Relaxed structures: amorphous SiO2/HfO2 with an oxide layer of 75% Al and 25% Mg

Each slab has the added oxide between SiO2 below and HfO2 above. Learned potentials melted, quenched and relaxed it. DFT then relaxed only its middle, for up to 12 steps.

A slab (Al6Hf24Mg2O107Si24), relaxed in r2SCAN:
163
Lattice="10.5 0 0 0 10.5 0 0 0 28" pbc="T T F"
O 4.016 4.548 5.199
O 1.372 5.433 5.318
O 9.2 5.596 5.27
O 5.059 8.904 5.279
O 6.581 5.103 5.404
O 3.246 7.139 5.378
O 7.426 7.683 5.444
O 7.062 10.428 5.516
O 5.934 2.507 5.562
O 8.515 2.015 5.665
O 2.529 9.743 5.657
O 0.161 3.307 5.838
Si 2.9 5.617 5.786
Si 5.436 4.038 5.87
Si 7.759 6.128 5.853
Si 3.629 8.592 5.95
Si 6.535 8.962 5.945
O 0.315 0.647 5.968
Si 0.003 4.905 5.991
Si 7.073 1.446 6.096
Si 9.963 1.967 6.368
Si 1.467 10.311 6.741
O 2.956 5.472 7.411
O 5.168 4.098 7.485
O 7.894 6.068 7.464
O 0.84 8.974 7.46
O 10.377 5.223 7.59
O 3.792 8.636 7.586
O 6.391 8.9 7.584
O 7.075 1.338 7.714
O 2.117 0.875 7.815
O 5.305 6.587 7.945
O 9.82 1.981 7.988
Si 4.356 5.309 8.209
O 4.625 1.343 8.294
Si 5.158 8.145 8.327
Si 9.157 5.873 8.443
O 9.718 7.333 8.939
Si 0.228 8.606 8.91
Si 3.153 1.187 9.029
Si 6.104 1.566 8.975
O 10.007 10.012 9.265
Si 9.751 1.091 9.367
O 6.604 3.004 9.625
O 8.524 4.987 9.617
O 4.196 5.106 9.759
O 2.876 2.522 9.928
O 5.215 8.205 9.947
O 1.435 8.329 9.949
O 8.313 1.193 10.052
O 2.922 10.497 10.09
O 6.022 0.456 10.182
O 0.178 1.756 10.519
Si 7.612 3.965 10.481
Si 2.182 9.368 10.97
Si 7.332 0.498 11.155
Si 4.86 5.003 11.209
O 6.469 4.755 11.354
Si 2.626 3.006 11.47
O 8.818 3.471 11.501
Si 4.808 7.983 11.51
O 1.145 3.789 11.579
Si 10.334 2.818 11.707
O 7.98 9.661 11.733
O 3.39 8.652 11.758
O 3.971 3.874 11.905
O 4.63 6.408 11.946
O 1.117 9.745 12.111
O 7.065 1.538 12.358
O 2.557 1.984 12.694
O 5.862 8.406 12.651
O 10.03 2.137 13.188
O 9.603 7.995 13.32
Al 0.813 8.676 13.428
Al 8.332 9.287 13.379
Al 8.256 1.862 13.553
O 1.784 7.277 13.702
O 6.986 5.797 14.028
Al 6.048 7.334 14.002
O 8.799 0.272 14.203
Al 2.618 2.84 14.237
O 2.457 4.607 14.17
O 0.033 5.431 14.289
Mg 5.986 4.031 14.431
Hf 8.907 6.424 14.382
Si 1.609 5.897 14.505
O 7.609 2.965 14.73
O 7.504 8.261 14.694
Al 0.009 0.885 14.786
O 4.303 2.892 14.868
O 0.631 9.634 14.915
O 1.408 1.947 15.214
O 4.864 7.3 15.242
O 1.835 6.468 16.109
O 9.536 1.617 16.346
O 9.377 7.032 16.265
O 5.983 4.37 16.505
O 9.415 4.278 16.637
O 2.503 9.246 16.721
O 5.938 9.409 16.699
O 6.085 1.79 16.756
Hf 7.877 2.877 16.767
Mg 0.669 2.971 16.808
Hf 4.38 3.007 16.833
Hf 0.657 8.299 16.751
Hf 4.239 8.262 16.791
Hf 7.758 8.434 16.828
O 9.441 9.471 16.822
O 2.497 3.872 16.863
O 4.18 6.643 17.936
O 7.453 6.781 17.9
O 3.996 1.387 17.994
Hf 2.289 5.445 18.02
Hf 9.455 5.57 18.09
Hf 2.436 0.181 18.235
Hf 5.997 0.368 18.165
Hf 9.589 0.47 18.163
O 0.895 1.445 18.15
Hf 5.928 5.461 18.189
O 0.627 6.806 18.224
O 7.88 1.507 18.37
O 4.319 4.186 18.631
O 7.669 4.25 18.582
O 0.62 4.297 18.611
O 0.715 9.419 18.587
O 7.642 9.49 18.613
O 4.259 9.448 18.651
O 2.454 0.129 20.272
O 5.957 0.128 20.269
O 9.454 0.128 20.274
O 2.455 5.376 20.26
O 5.957 5.378 20.259
O 9.456 5.376 20.259
O 2.456 2.848 20.459
O 5.953 2.849 20.46
O 9.454 2.849 20.46
O 2.455 8.102 20.464
O 5.954 8.101 20.463
O 9.455 8.101 20.464
Hf 0.705 3.963 20.741
Hf 4.205 3.962 20.743
Hf 7.704 3.963 20.742
Hf 0.705 9.216 20.756
Hf 4.206 9.214 20.754
Hf 7.705 9.215 20.755
Hf 2.455 6.624 21.846
Hf 5.954 6.624 21.846
Hf 9.454 6.623 21.846
Hf 2.455 1.379 21.854
Hf 5.954 1.377 21.853
Hf 9.453 1.381 21.855
O 0.706 0.083 22.231
O 4.209 0.08 22.228
O 7.703 0.082 22.23
O 0.705 5.328 22.216
O 4.206 5.328 22.216
O 7.707 5.329 22.216
O 0.705 2.525 22.271
O 4.203 2.522 22.274
O 7.703 2.524 22.272
O 0.705 7.769 22.275
O 4.203 7.768 22.276
O 7.703 7.769 22.275

A slab (Al6Hf24Mg2O107Si24), relaxed in r2SCAN:
163
Lattice="10.5 0 0 0 10.5 0 0 0 29" pbc="T T F"
O 6.726 3.791 5.481
O 4.233 2.712 5.551
O 1.91 1.123 5.941
O 9.252 4.657 5.978
O 4.84 5.424 6.145
Si 5.255 3.833 6.167
O 0.233 6.815 6.295
O 0.331 9.541 6.316
Si 3.357 1.663 6.467
Si 7.985 3.82 6.509
O 4.16 0.255 6.695
O 8.288 2.269 6.828
O 8.543 8.26 6.77
Si 10.364 5.351 6.933
Si 10.164 8.204 6.929
Si 1.011 0.326 7.042
O 1.026 4.237 7.076
O 6.202 9.382 7.169
O 4.175 7.852 7.301
Si 4.406 6.244 7.511
Si 4.647 9.438 7.548
O 10.489 1.35 7.748
O 2.946 2.609 7.749
O 5.408 3.419 7.763
Si 7.622 9.087 7.823
O 7.623 4.59 7.9
O 3.037 5.492 7.902
Si 8.918 1.454 8.066
Si 2.288 4.052 8.077
O 8.337 10.475 8.16
O 1.908 10.267 8.267
O 9.9 5.67 8.465
O 10.433 8.205 8.544
O 5.475 5.844 8.72
Si 6.268 4.406 8.753
O 4.267 9.809 9.089
O 7.386 8.302 9.208
O 8.599 2.178 9.464
Si 10.288 6.881 9.471
Si 2.777 10.118 9.641
O 2.001 4.03 9.672
O 6.38 3.57 10.099
O 1.106 6.403 10.305
O 2.92 0.916 10.606
O 9.133 7.117 10.619
O 2.354 8.847 10.583
Si 7.697 2.773 10.725
Si 7.694 7.858 10.684
Si 2.125 5.222 10.767
O 3.681 5.791 10.862
O 6.574 6.677 11.114
O 7.296 1.397 11.468
Si 4.93 6.487 11.64
O 7.467 9.129 11.599
O 8.146 3.986 11.718
O 4.369 7.933 12.102
Si 2.822 8.596 12.139
Si 7.855 0.07 12.23
O 9.466 0.141 12.23
Si 3.402 0.915 12.178
O 1.778 4.565 12.21
O 0.591 2.129 12.431
Al 7.365 5.385 12.431
O 4.939 0.665 12.486
O 5.497 5.395 12.736
O 2.696 10.06 12.814
O 3.058 2.357 12.86
O 1.962 7.511 12.972
Si 1.65 3.166 13.05
Si 10.125 1.178 13.316
O 8.17 6.433 13.493
O 7.293 0.004 13.748
O 8.992 2.151 13.907
Al 5.574 0.294 14.05
Mg 4.448 4.859 14.26
O 0.322 0.251 14.449
Si 1.776 6.968 14.518
O 1.331 3.464 14.604
O 0.347 6.289 14.737
O 6.032 1.787 14.927
O 2.889 5.813 14.886
Al 9.168 6.689 14.88
O 4.724 9.56 14.942
Al 7.831 1.687 15.073
O 3.94 3.423 15.514
O 2.064 8.198 15.53
O 5.874 4.902 15.576
Al 10.007 9.915 15.695
O 9.277 8.291 15.774
Al 5.761 3.156 16.01
O 8.615 0.473 16.094
O 8.313 5.753 16.144
Hf 2.307 4.157 16.175
O 7.71 2.921 16.439
Hf 3.724 8.866 16.412
Hf 6.504 6.235 16.883
O 4.543 7.059 17.178
O 2.552 10.181 17.431
O 10.277 2.919 17.478
O 10.427 9.915 17.472
O 5.206 2.617 17.595
O 5.041 10.12 17.584
O 2.43 2.731 17.668
Hf 8.924 4.464 17.778
Hf 8.911 1.307 17.918
O 7.073 7.965 17.932
Hf 9.052 8.299 17.911
O 2.24 5.408 18.03
Hf 3.739 1.197 18.14
O 9.661 6.399 18.051
O 6.957 4.979 18.298
O 8.013 10.194 18.73
O 8.017 2.783 18.974
Hf 3.703 6.505 18.97
O 2.238 7.927 19.07
Hf 6.142 9.597 19.11
Hf 1.28 9.761 19.106
Hf 1.018 2.776 19.152
Hf 6.104 3.247 19.227
Mg 0.727 6.394 19.207
O 10.308 1.163 19.502
O 2.357 1.053 19.581
O 5.207 1.175 19.646
O 10.326 4.459 19.556
O 4.686 4.728 19.626
O 10.208 8.385 19.605
O 4.907 8.096 19.673
O 0.971 2.908 21.281
O 6.221 2.91 21.28
O 0.969 6.398 21.282
O 6.22 6.4 21.282
O 0.967 9.899 21.278
O 6.217 9.904 21.276
O 3.694 2.901 21.48
O 8.942 2.902 21.474
O 3.691 6.398 21.481
O 8.941 6.401 21.478
O 3.689 9.896 21.474
O 8.94 9.902 21.468
Hf 4.803 1.148 21.762
Hf 10.055 1.152 21.76
Hf 4.808 4.65 21.768
Hf 10.058 4.651 21.764
Hf 4.803 8.148 21.764
Hf 10.054 8.151 21.761
Hf 2.219 2.898 22.868
Hf 7.469 2.9 22.864
Hf 2.218 6.396 22.869
Hf 7.469 6.401 22.867
Hf 2.216 9.894 22.865
Hf 7.468 9.9 22.86
O 0.921 1.152 23.234
O 6.172 1.154 23.233
O 0.924 4.651 23.242
O 6.175 4.654 23.243
O 0.921 8.148 23.237
O 6.173 8.155 23.235
O 3.361 1.143 23.287
O 8.613 1.148 23.285
O 3.367 4.646 23.294
O 8.617 4.649 23.288
O 3.362 8.148 23.292
O 8.614 8.154 23.286

A slab (Al6Hf24Mg2O107Si24), relaxed in r2SCAN:
163
Lattice="10.5 0 0 0 10.5 0 0 0 29" pbc="T T F"
O 2.177 1.953 5.302
O 4.917 3.121 5.564
O 10.025 1.533 5.72
O 7.594 2.522 5.816
O 1.139 9.95 5.822
O 7.888 10.375 5.949
Si 1.027 1.058 6.08
Si 3.613 2.255 6.074
O 4.228 0.771 6.248
O 7.317 7.693 6.346
Si 8.544 1.323 6.364
Si 6.32 3.353 6.401
O 6.665 4.953 6.408
O 0.892 7.412 6.56
O 9.104 5.886 6.681
O 3.289 8.769 6.699
O 0.946 4.78 6.902
Si 1.653 8.799 6.869
Si 7.343 9.203 6.949
Si 7.544 6.204 6.988
Si 0.102 6.146 7.21
Si 4.272 9.977 7.218
O 5.803 9.532 7.34
O 3.107 3.1 7.375
O 1.308 1.248 7.685
O 6.145 2.661 7.879
Si 2.081 4.221 7.91
O 8.712 1.345 8.009
O 8.376 9.32 8.229
O 3.034 5.487 8.265
O 1.35 9.315 8.41
O 3.615 0.023 8.603
O 7.179 6.339 8.567
Si 2.012 0.276 8.797
O 10.498 6.438 8.79
Si 8.544 0.18 9.133
O 1.195 4.057 9.32
O 5.247 4.403 9.311
Si 5.968 3.027 9.397
Si 3.979 5.348 9.646
O 4.847 6.701 9.811
Si 0.421 5.381 9.943
O 9.858 0.149 10.002
Si 6.467 6.805 9.954
O 7.262 0.389 10.095
O 7.408 3.172 10.136
O 5.129 1.852 10.172
O 1.659 0.835 10.288
O 9.553 4.808 10.588
O 6.435 8.306 10.594
O 3.324 4.708 10.924
Si 6.035 0.806 10.999
O 7.316 6.051 11.144
O 1.114 6.254 11.12
Si 0.215 0.909 11.229
O 9.416 2.022 11.533
Si 8.044 2.797 11.564
Si 8.641 5.415 11.779
Mg 2.641 3.258 11.888
O 5.411 10.18 11.906
Si 5.53 8.523 11.954
O 4.007 8.036 12.135
O 6.694 1.899 12.203
O 10.435 10.192 12.335
O 1.192 1.867 12.427
O 8.128 4.065 12.56
Si 0.857 6.043 12.719
O 3.986 2.001 12.782
O 9.649 6.183 12.829
O 1.202 4.467 13.031
O 6.314 7.933 13.228
Si 5.43 2.297 13.393
O 1.709 7.156 13.567
Mg 2.609 0.788 13.724
Al 3.317 7.915 13.711
Al 0.558 2.934 13.796
O 5.615 3.772 13.918
Si 10.246 10.329 13.909
O 9.838 1.345 14.392
O 3.758 9.598 14.448
O 5.86 1.218 14.5
O 9.239 9.223 14.568
O 1.164 9.873 14.608
O 2.029 2.51 14.773
Al 6.026 7.352 14.836
O 9.844 3.731 14.876
O 4.224 6.993 15.003
O 6.903 5.876 15.297
O 10.418 6.567 15.407
Al 6.027 4.281 15.522
Hf 8.93 5.33 15.62
O 6.605 8.853 15.644
Hf 5.155 10.34 15.617
Hf 0.419 8.372 15.883
Al 8.27 9.446 16.046
O 7.498 3.46 16.077
Hf 9.105 2.223 16.167
O 7.642 0.611 16.444
O 4.408 4.35 16.398
O 3.847 1.246 16.551
Hf 2.586 2.921 16.584
O 9.989 10.238 16.835
O 0.541 2.274 16.927
Hf 3.613 6.188 16.937
O 8.982 7.99 16.932
O 2.018 7.654 17.037
O 1.961 4.78 17.319
O 9.436 4.754 17.408
O 5.292 7.152 17.366
O 5.469 10.039 17.745
O 2.111 10.128 18.04
Al 0.445 4.951 18.198
Hf 0.453 0.734 18.288
Hf 7.146 0.785 18.413
O 8.945 1.869 18.431
Hf 3.845 0.585 18.528
O 2.327 2.157 18.583
O 5.562 1.979 18.705
Hf 9.033 7.948 18.95
Hf 5.695 8.153 18.952
Hf 2.08 8.253 19.036
O 7.518 9.353 19.044
O 0.305 6.493 19.125
O 3.497 6.503 19.093
O 7.334 6.727 19.273
O 0.159 9.15 19.253
O 3.896 9.147 19.466
O 0.361 3.992 19.802
O 3.85 3.936 20.142
O 7.342 3.922 20.099
O 0.325 1.456 20.317
O 3.784 1.419 20.41
O 7.406 1.427 20.392
Hf 2.137 2.931 20.529
Hf 9.037 2.882 20.478
Hf 5.588 2.962 20.559
O 2.056 7.373 20.946
O 5.558 7.372 20.94
O 9.07 7.369 20.945
Hf 0.328 5.836 21.144
Hf 3.828 5.839 21.143
Hf 7.332 5.837 21.142
O 9.076 4.846 21.65
O 2.076 4.85 21.641
O 5.578 4.853 21.64
O 2.061 9.944 21.622
O 5.566 9.945 21.611
O 9.061 9.94 21.625
Hf 0.306 0.542 22.17
Hf 3.808 0.545 22.16
Hf 7.309 0.544 22.171
O 2.066 1.88 22.325
O 5.565 1.88 22.327
O 9.067 1.876 22.343
Hf 5.564 8.281 22.746
Hf 2.063 8.276 22.751
Hf 9.067 8.272 22.753
O 0.318 7.021 22.89
O 3.817 7.025 22.884
O 7.317 7.027 22.881
O 0.313 9.462 23.471
O 3.819 9.467 23.463
O 7.307 9.465 23.471

A slab (Al6Hf24Mg2O107Si24), relaxed in r2SCAN:
163
Lattice="10.5 0 0 0 10.5 0 0 0 28" pbc="T T F"
O 7.251 0.693 5.132
O 4.544 0.043 5.216
O 0.292 7.362 5.163
O 9.718 9.804 5.248
O 1.915 9.595 5.287
O 3.735 7.748 5.357
O 5.562 2.706 5.606
O 0.119 4.393 5.58
Si 0.486 8.895 5.732
Si 3.477 9.357 5.738
Si 5.759 1.071 5.769
Si 8.717 0.44 5.864
O 9.642 1.796 5.862
O 4.323 5.068 5.862
Si 0.344 5.976 6.059
Si 3.5 6.407 6.319
Si 5.507 4.121 6.478
O 1.92 6.02 6.537
Si 10.071 3.192 6.575
O 6.832 5.11 6.609
O 9.479 6.137 6.989
O 8.721 3.647 7.339
O 8.28 10.356 7.335
O 5.866 0.78 7.365
O 0.529 8.757 7.366
O 3.595 9.379 7.366
Si 8.234 5.179 7.476
O 4.152 6.838 7.746
O 0.654 3.058 7.791
O 6.113 8.684 7.752
O 5.189 3.599 7.986
Si 6.819 10.139 8.018
Si 4.563 8.34 8.17
O 0.574 0.648 8.362
O 2.935 2.148 8.476
Si 0.458 9.596 8.738
Si 1.343 2.029 8.787
O 7.978 5.362 9.043
Si 4.196 2.967 9.114
O 9.566 9.335 9.45
O 7.122 10.298 9.59
O 7.61 7.78 9.794
O 4.496 8.358 9.791
O 1.475 9.164 9.928
O 3.65 4.196 10.039
O 4.886 1.852 10.076
Si 7.427 6.262 10.232
Si 8.194 9.219 10.202
O 5.821 6.053 10.343
O 1.128 2.426 10.351
Si 4.925 7.272 10.921
O 9.88 4.14 11.339
Si 3.447 4.84 11.51
O 3.524 6.529 11.467
Si 1.241 9.423 11.536
Si 5.354 1.525 11.575
Si 0.752 3.326 11.644
O 8.17 6.029 11.644
O 8.262 9.319 11.778
O 0.214 0.085 11.895
O 6.515 2.59 11.9
O 5.703 0.042 11.998
O 1.929 4.428 11.979
O 2.766 9.665 12.053
O 5.633 7.912 12.211
O 0.91 8.067 12.401
Si 9.06 4.969 12.475
Al 6.728 9.275 12.533
O 4.525 4.438 12.598
O 4.094 1.724 12.712
O 0.464 2.53 13.025
Al 9.967 1.049 13.13
Mg 3.019 7.801 13.065
Al 3.404 0.161 13.323
O 8.306 1.471 13.406
Si 7.268 2.687 13.351
O 8.085 4.085 13.399
O 10.123 5.664 13.493
Al 4.444 3.18 13.8
Al 0.349 7.232 13.814
O 4.17 9.249 14.115
O 7.283 9.294 14.241
O 1.95 6.573 14.343
O 2.194 0.535 14.478
O 6.051 2.707 14.451
O 10.124 0.166 14.735
O 3.007 3.485 14.658
Hf 1.487 4.63 14.918
O 9.929 8.024 15.117
Hf 5.622 8.961 15.341
Al 8.729 9.475 15.379
Si 1.013 0.663 15.513
O 4.947 7.293 16.099
O 0.879 2.139 16.193
O 0.065 5.114 16.37
O 2.433 5.036 16.618
O 7.849 8.095 16.562
O 5.309 10.349 16.571
O 8.129 0.105 16.708
Hf 9.706 6.894 16.918
O 1.184 10.282 16.884
O 8.092 5.549 16.963
Mg 6.518 1.474 17.146
Hf 3.289 6.705 17.27
O 4.882 5.249 17.454
Hf 6.452 6.624 17.453
O 1.246 7.261 17.476
O 4.611 1.79 17.89
O 6.752 3.177 18.139
O 3.286 8.611 18.132
Hf 1.066 1.721 18.205
Hf 1.147 4.816 18.299
O 9.738 8.445 18.343
Hf 7.955 9.483 18.394
O 10.202 3.235 18.468
O 6.223 8.391 18.471
Hf 1.217 9.122 18.532
Hf 4.579 10.229 18.465
O 2.466 3.198 18.562
Hf 4.564 3.61 18.577
Hf 8.332 4.258 18.553
O 9.908 5.783 18.933
O 2.656 0.419 18.999
O 6.536 0.414 18.988
O 10.232 0.413 19.003
O 2.88 5.799 19.031
O 6.778 5.661 19.117
O 1.213 4.454 20.624
O 4.713 4.452 20.622
O 8.21 4.455 20.625
O 1.214 9.705 20.621
O 4.711 9.701 20.623
O 8.21 9.704 20.62
O 1.213 1.731 20.817
O 4.712 1.728 20.817
O 8.211 1.73 20.816
O 1.211 6.979 20.815
O 4.712 6.977 20.817
O 8.211 6.979 20.816
Hf 2.961 0.614 21.108
Hf 6.461 0.614 21.107
Hf 9.962 0.617 21.104
Hf 2.961 5.863 21.105
Hf 6.461 5.863 21.108
Hf 9.961 5.865 21.108
Hf 1.213 3.2 22.208
Hf 4.713 3.199 22.206
Hf 8.212 3.199 22.207
Hf 1.213 8.45 22.204
Hf 4.712 8.447 22.206
Hf 8.212 8.45 22.203
O 2.962 2.05 22.634
O 6.463 2.05 22.633
O 9.962 2.051 22.632
O 2.963 4.491 22.578
O 6.459 4.49 22.58
O 9.962 4.493 22.58
O 2.961 7.299 22.63
O 6.462 7.299 22.632
O 9.962 7.302 22.631
O 2.961 9.74 22.58
O 6.462 9.741 22.579
O 9.961 9.743 22.573

A slab (Al6Hf24Mg2O107Si24), relaxed in r2SCAN:
163
Lattice="10.5 0 0 0 10.5 0 0 0 28" pbc="T T F"
O 6.674 5.241 5.034
O 9.338 4.465 5.175
O 5.724 2.921 5.278
O 8.583 6.984 5.263
O 5.652 0.36 5.407
O 3.814 4.537 5.489
O 0.122 8.522 5.506
O 7.84 9.416 5.502
O 0.932 2.723 5.55
O 1.144 0.239 5.748
Si 5.435 4.437 5.733
Si 8.158 5.497 5.663
O 5.369 8.294 5.654
O 3.397 1.702 5.841
O 3.029 6.829 5.87
Si 9.041 8.372 5.92
Si 5.002 1.686 6.024
Si 0.051 3.935 6.128
Si 6.322 9.556 6.068
Si 1.845 1.586 6.251
O 1.177 5.092 6.351
O 2.973 9.179 6.395
Si 1.333 9.261 6.352
Si 2.759 5.348 6.452
Si 4.019 7.942 6.486
O 5.596 4.886 7.295
O 8.157 5.403 7.291
O 9.838 3.473 7.523
O 8.956 8.503 7.542
O 5.412 1.902 7.569
O 6.14 9.698 7.686
O 1.737 1.59 7.871
O 4.577 7.365 7.922
O 0.969 8.95 7.909
O 3.217 5.222 8.034
Si 8.679 4.283 8.341
Si 4.744 5.787 8.348
O 9.903 0.354 8.604
Si 9.995 9.21 8.554
O 7.448 3.324 8.8
Si 0.695 1.217 9.05
Si 6.211 2.211 8.967
Si 5.725 9.867 9.204
O 4.092 9.981 9.158
O 6.559 0.726 9.601
O 9.271 5.05 9.688
O 5.405 5.897 9.789
O 1.618 0.353 10.036
O 0.201 2.413 10.001
O 5.122 2.733 10.043
O 6.081 8.586 10.111
O 10.119 8.805 10.115
Si 2.99 10.092 10.33
O 2.35 8.622 10.702
O 2.691 2.91 10.756
Si 5.805 7.138 10.804
Si 9.993 5.387 11.108
Si 4.088 2.215 11.197
Si 1.155 2.856 11.248
O 0.348 6.758 11.236
Si 0.785 8.32 11.166
O 3.791 0.583 11.379
O 0.666 4.367 11.505
O 7.035 6.715 11.673
O 4.47 7.24 11.785
O 8.975 5.239 12.428
O 1.019 2.036 12.623
O 4.601 2.757 12.602
O 0.833 8.925 12.682
Mg 6.877 5.872 13.33
Si 4.451 6.874 13.348
O 4.83 5.307 13.714
O 6.133 0.013 13.785
O 2.865 7.185 13.799
Al 4.022 3.694 13.911
O 2.31 4.238 13.863
Al 2.049 8.9 13.925
Si 9.409 5.186 14.008
O 5.735 7.589 14.044
Al 1.053 2.904 14.116
O 10.494 6.461 14.229
Al 1.735 5.838 14.328
O 10.151 3.867 14.414
Al 6.719 9.013 14.428
O 8.077 5.557 14.843
O 3.296 9.784 14.822
O 8.409 8.702 14.946
Hf 4.969 0.639 15.202
O 4.161 2.503 15.219
Al 9.972 7.917 15.232
O 1.059 8.7 15.396
O 1.445 2.076 15.568
O 1.826 5.85 16.008
O 6.188 9.413 16.091
O 6.126 1.384 16.81
Hf 2.579 9.234 16.835
Mg 7.844 5.603 16.915
O 9.462 7.525 16.908
O 3.816 0.428 17.055
Hf 2.542 2.14 17.109
O 3.973 7.631 17.117
O 9.032 3.944 17.158
Hf 7.824 9.052 17.172
O 8.742 0.556 17.297
O 6.462 4.225 17.438
O 3.371 4.045 17.46
Hf 7.633 2.454 17.597
O 1.371 0.113 17.653
Hf 2.701 6.036 17.654
O 6.931 7.225 17.686
O 1.634 7.896 18.066
O 0.978 2.49 18.383
Hf 10.251 0.644 18.624
Hf 5.206 0.583 18.655
Hf 5.002 3.878 18.697
Hf 10.255 4.052 18.704
Hf 10.358 7.358 18.734
Hf 5.282 7.79 18.67
O 6.536 9.525 18.733
O 1.098 5.562 18.773
O 3.833 2.161 19.115
O 4.31 5.858 19.12
O 9.419 9.219 19.075
O 6.391 2.264 19.153
O 9.065 2.322 19.209
O 9.078 5.797 19.193
O 3.978 9.36 19.16
O 5.093 0.532 20.821
O 10.345 0.541 20.826
O 5.087 4.035 20.817
O 10.338 4.05 20.823
O 5.095 7.531 20.824
O 10.346 7.555 20.833
O 2.564 0.539 21.018
O 7.814 0.539 21.022
O 2.558 4.038 21.009
O 7.81 4.045 21.016
O 2.564 7.541 21.021
O 7.816 7.544 21.028
Hf 3.674 2.289 21.298
Hf 8.924 2.294 21.303
Hf 3.678 5.788 21.3
Hf 8.928 5.794 21.312
Hf 3.679 9.289 21.305
Hf 8.932 9.294 21.317
Hf 1.091 0.542 22.411
Hf 6.34 0.537 22.409
Hf 1.09 4.042 22.406
Hf 6.336 4.038 22.404
Hf 1.096 7.544 22.416
Hf 6.341 7.536 22.413
O 2.234 2.293 22.828
O 5.039 2.289 22.775
O 7.481 2.29 22.828
O 10.29 2.301 22.777
O 2.24 5.788 22.827
O 5.043 5.781 22.778
O 7.486 5.787 22.837
O 10.297 5.798 22.786
O 2.239 9.294 22.833
O 5.044 9.285 22.782
O 7.486 9.29 22.839
O 10.296 9.302 22.797

A slab (Al6Hf24Mg2O107Si24), relaxed in r2SCAN:
163
Lattice="10.5 0 0 0 10.5 0 0 0 28" pbc="T T F"
O 9.456 5.36 5.083
O 6.75 5.894 5.104
O 4.896 7.964 5.078
O 4.37 0.25 5.379
O 0.571 7.324 5.379
O 1.628 4.806 5.465
O 4.18 5.397 5.537
O 2.514 9.02 5.48
Si 5.356 6.507 5.697
O 6.089 2.103 5.845
O 3.513 2.834 5.824
Si 0.357 5.767 5.818
Si 4.083 9.208 5.803
O 0.042 10.028 5.833
Si 8.049 5.33 5.909
Si 1.043 8.726 6.039
Si 3.06 4.377 6.137
Si 4.574 1.642 6.197
O 7.927 3.803 6.418
O 8.487 1.21 6.614
Si 7.349 2.369 6.826
Si 9.803 0.37 7.037
O 8.207 6.273 7.23
O 5.62 6.753 7.28
O 0.142 5.611 7.439
O 4.476 9.098 7.384
O 1.114 8.47 7.631
O 0.369 1.413 7.741
O 4.504 1.344 7.801
O 2.906 4.525 7.761
Si 4.758 7.742 8.217
O 9.441 9.755 8.165
Si 9.351 6.058 8.344
O 6.78 2.412 8.362
O 3.315 7.041 8.384
Si 0.017 8.71 8.789
Si 5.599 1.527 8.96
Si 2.905 5.566 9.03
O 9.599 7.417 9.109
O 6.216 0.074 9.234
Si 0.82 1.571 9.283
O 1.174 3.133 9.383
O 9.372 4.846 9.389
O 5.586 8.071 9.597
O 2.069 0.682 9.81
O 1.478 5.507 9.865
Si 0.301 4.338 10.016
O 4.103 5.256 10.12
O 10.048 1.281 10.241
O 5.05 2.239 10.312
O 0.496 9.088 10.258
Si 5.658 9.53 10.323
O 4.126 9.856 10.686
Si 2.78 0.096 11.159
O 10.086 3.661 11.323
O 6.476 5.077 11.514
Si 4.887 5.247 11.538
Si 9.725 2.097 11.602
O 6.583 9.892 11.61
O 8.173 1.697 11.934
Si 4.606 2.215 11.862
Si 0.562 8.828 11.866
O 3.234 1.399 12.04
O 0.48 7.23 12.126
O 2.004 9.57 12.13
O 4.176 3.786 12.304
Si 7.083 0.653 12.51
O 4.508 6.395 12.601
O 5.773 1.604 12.802
O 0.166 1.684 12.81
Al 7.449 5.887 12.766
O 9.989 9.538 12.802
O 1.337 4.89 12.876
O 7.369 7.595 12.886
O 9.145 5.494 13.213
Si 0.21 6.019 13.185
Al 2.728 4.085 13.513
O 7.704 10.423 13.858
Al 7.53 8.602 14.237
O 6.667 5.374 14.349
Al 9.551 10.24 14.32
Al 0.617 2.249 14.368
O 2.297 2.732 14.513
Hf 4.958 6.465 14.565
O 3.389 5.185 14.689
O 0.463 6.551 14.706
O 10.056 3.492 15.128
Mg 8.552 4.922 15.146
O 10.354 0.92 15.293
O 6.187 8.102 15.284
O 9.035 8.78 15.288
O 3.224 7.561 15.377
Al 1.988 6.203 15.484
Mg 2.883 3.209 16.496
O 1.756 4.845 16.582
O 5.164 1.088 16.82
O 8.029 3.85 16.79
O 8.35 6.426 16.772
Hf 9.842 2.601 16.88
O 4.926 6.364 16.896
O 8.217 1.318 16.983
O 4.819 3.671 16.961
O 1.322 2.053 17.145
O 1.318 7.246 17.11
Hf 9.867 7.921 17.082
Hf 6.59 7.617 17.243
Hf 6.46 2.564 17.347
Hf 3.349 7.928 17.337
O 2.787 9.779 17.748
O 8.027 8.821 17.917
O 10.373 9.672 17.936
O 5.141 8.806 17.988
O 10.118 4.151 18.303
Hf 4.651 0.212 18.434
Hf 1.376 0.576 18.439
Hf 1.345 5.376 18.442
Hf 8.494 0.131 18.543
Hf 4.731 5 18.515
Hf 8.308 5.149 18.489
O 2.946 4.191 18.772
O 6.562 3.941 18.863
O 6.642 6.506 18.948
O 3.131 6.716 18.942
O 9.948 6.685 18.883
O 6.575 1.146 18.976
O 10.01 1.452 18.989
O 3.137 1.401 19.064
O 1.322 0.195 20.633
O 4.832 0.195 20.634
O 8.323 0.193 20.637
O 1.322 5.445 20.633
O 4.829 5.446 20.635
O 8.323 5.442 20.637
O 1.322 2.718 20.826
O 4.824 2.72 20.828
O 8.322 2.718 20.833
O 1.324 7.97 20.825
O 4.827 7.97 20.829
O 8.325 7.969 20.831
Hf 3.074 1.606 21.117
Hf 6.573 1.603 21.122
Hf 10.072 1.603 21.12
Hf 3.075 6.856 21.117
Hf 6.575 6.853 21.121
Hf 10.073 6.854 21.119
Hf 1.323 4.19 22.215
Hf 4.824 4.189 22.217
Hf 8.323 4.189 22.22
Hf 1.326 9.44 22.215
Hf 4.828 9.44 22.218
Hf 8.326 9.438 22.22
O 3.075 0.232 22.585
O 6.574 0.229 22.596
O 10.074 0.231 22.592
O 3.072 3.042 22.641
O 6.571 3.039 22.647
O 10.074 3.041 22.644
O 3.073 5.482 22.587
O 6.573 5.48 22.594
O 10.072 5.481 22.591
O 3.075 8.292 22.642
O 6.575 8.288 22.646
O 10.077 8.291 22.643
